Relaxed structures: Pt2Ge on ZnSe(001)

The contact is strained to fit the semiconductor's face, in one or more orientations, and the learned potential PET-MAD chose the terminations. DFT then relaxed each cell, with the semiconductor's middle held.

A periodic cell with two interfaces (Ge32Pt64Se42Zn45), relaxed in r2SCAN:
183
Lattice="8.0145 0 0 0 12.0218 0 -0.4112 -3.2173 37.0099" pbc="T T T"
Se 0 2.004 0
Se 4.007 2.004 0
Se 0 6.011 0
Se 4.007 6.011 0
Se 0 10.018 0
Se 4.007 10.018 0
Zn 2.004 2.004 1.417
Zn 6.011 2.004 1.417
Zn 2.004 6.011 1.417
Zn 6.011 6.011 1.417
Zn 2.004 10.018 1.417
Zn 6.011 10.018 1.417
Se 2.004 0 2.834
Se 6.011 0 2.834
Se 2.004 4.007 2.834
Se 6.011 4.007 2.834
Se 2.004 8.014 2.834
Se 6.011 8.014 2.834
Zn 0 0 4.25
Zn 4.007 0 4.25
Zn 0 4.007 4.25
Zn 4.007 4.007 4.25
Zn 0 8.014 4.25
Zn 4.007 8.014 4.25
Se 0.032 6 5.644
Se -0.005 2.021 5.685
Se 4.062 2.007 5.683
Se 4.02 5.989 5.672
Se -0.038 10.014 5.656
Se 3.98 10.026 5.674
Zn 2.051 2.084 7.041
Zn 6.057 5.906 7.043
Zn 2.001 5.955 7.083
Zn 1.966 10.028 7.073
Zn 5.989 10.189 7.103
Zn 6.04 1.919 7.2
Se 6.024 8.012 8.314
Se 1.66 0.049 8.36
Se 2.104 7.959 8.461
Se 2.092 4.011 8.586
Se 6.133 3.999 8.566
Se 5.738 0.007 8.652
Zn -0.031 8 9.698
Zn 7.717 -0.034 10.049
Zn 4.074 4.449 9.975
Pt 0.191 3.523 10.203
Zn 4.472 7.943 10.155
Zn 2.438 -0.488 10.489
Pt 2.139 7.619 11.168
Zn 6.269 4.347 11.507
Ge 0.769 5.56 11.549
Pt 0.647 9.835 11.469
Pt 6.557 1.727 11.696
Ge 6.24 9.558 11.713
Pt 3.803 9.928 11.692
Ge 1.665 2.63 11.902
Pt 6.954 7.162 11.909
Ge 4.436 0.43 12.02
Pt 4.453 6.083 11.96
Pt 4.096 2.894 12.071
Pt 0.793 0.375 12.433
Pt 2.355 4.776 13.264
Ge 2.845 7.438 13.451
Pt 6.164 -0.787 13.574
Pt 5.189 8.468 13.745
Pt 7.521 5.083 13.773
Ge 5.053 4.387 13.867
Ge 1.023 10.316 13.897
Pt 3.25 -0.497 13.998
Ge 6.848 1.522 14.105
Pt 0.959 2.672 14.376
Ge 6.904 7.144 15.08
Pt 4.394 6.318 15.307
Pt 2.638 9.059 15.315
Pt 1.439 6.567 15.351
Ge 2.702 1.333 15.549
Pt 0.447 0.158 15.624
Pt 7.362 9.526 15.554
Ge 4.872 10.223 15.601
Pt 3.498 3.659 15.672
Pt 5.174 0.727 15.827
Pt 6.347 3.316 15.77
Ge 0.548 4.46 16.133
Pt 2.9 -0.789 17.072
Pt 6.585 5.771 17.23
Pt 5.155 8.236 17.231
Pt 0.77 2.327 17.418
Ge 2.844 7.325 17.424
Ge 0.583 -1.505 17.54
Pt 0.435 8.009 17.615
Ge 6.62 1.271 17.689
Ge 4.732 4.187 17.735
Pt 5.88 -1.167 17.941
Pt 2.266 4.934 17.872
Pt 3.54 1.826 17.976
Pt 6.728 3.436 19.092
Pt 2.818 9.221 19.113
Pt 4.615 6.374 19.312
Ge 3.754 -0.417 19.375
Pt 1.315 0.324 19.356
Ge 1.673 2.936 19.576
Ge 7.383 5.868 19.561
Ge 5.51 8.83 19.603
Pt 1.567 6.764 19.826
Pt -0.19 9.786 19.76
Pt 5.659 0.937 19.922
Pt 3.974 3.698 20.073
Pt 0.043 2.087 21.244
Ge 1.404 8.775 21.441
Pt 2.702 -1.134 21.478
Ge 0.11 -0.387 21.483
Pt 1.306 4.557 21.48
Pt 6.203 4.899 21.53
Pt 7.105 7.665 21.504
Pt 4.057 8.204 21.544
Pt 5.77 -1.472 21.595
Ge 3.689 5.733 21.597
Pt 3.428 1.537 21.677
Ge 5.731 2.495 21.987
Pt 1.802 6.826 22.88
Ge 4.352 -0.196 23.234
Ge 1.783 2.792 23.158
Pt 6.689 0.63 23.327
Pt 4.131 3.887 23.255
Ge 7.669 5.709 23.265
Ge 5.625 8.689 23.331
Pt 1.537 0.284 23.557
Pt 2.378 9.335 23.824
Pt 6.587 -1.675 24.998
Pt 0.21 2.435 25.005
Pt 2.028 4.671 24.953
Pt 7.029 7.527 24.983
Pt 4.728 5.787 25.063
Ge 2.682 7.082 25.171
Pt 3.302 2.109 25.264
Pt 3.482 -0.693 25.385
Ge 5.425 3.385 25.466
Pt 7.367 4.896 25.528
Ge 0.177 0.098 25.61
Pt 4.501 8.618 25.568
Ge 0.725 9.113 25.594
Pt 5.814 0.998 25.853
Pt 1.036 6.787 26.906
Zn 1.657 3.001 27.047
Zn 5.223 -1.337 27.188
Pt 1.397 -1.21 27.166
Zn 5.788 6.741 27.185
Se 5.609 0.768 28.426
Se 5.646 4.667 28.433
Se 1.648 0.91 28.488
Se 1.586 4.891 28.545
Se 1.573 8.699 28.555
Se 5.566 8.731 28.605
Zn 7.617 0.802 29.841
Zn 3.637 0.827 29.889
Zn 3.679 4.825 29.862
Zn 7.557 4.773 29.928
Zn 3.574 8.753 30.005
Zn 7.617 8.816 29.995
Se 3.589 -1.198 31.318
Se 7.605 -1.176 31.331
Se 3.604 2.817 31.323
Se 7.603 2.768 31.339
Se 3.598 6.76 31.378
Se 7.596 6.784 31.358
Zn 1.592 -1.214 32.76
Zn 5.6 -1.214 32.76
Zn 1.592 2.794 32.76
Zn 5.6 2.794 32.76
Zn 1.592 6.801 32.76
Zn 5.6 6.801 32.76
Se 1.592 0.79 34.176
Se 5.6 0.79 34.176
Se 1.592 4.797 34.176
Se 5.6 4.797 34.176
Se 1.592 8.804 34.176
Se 5.6 8.804 34.176
Zn 3.596 0.79 35.593
Zn 7.603 0.79 35.593
Zn 3.596 4.797 35.593
Zn 7.603 4.797 35.593
Zn 3.596 8.804 35.593
Zn 7.603 8.804 35.593
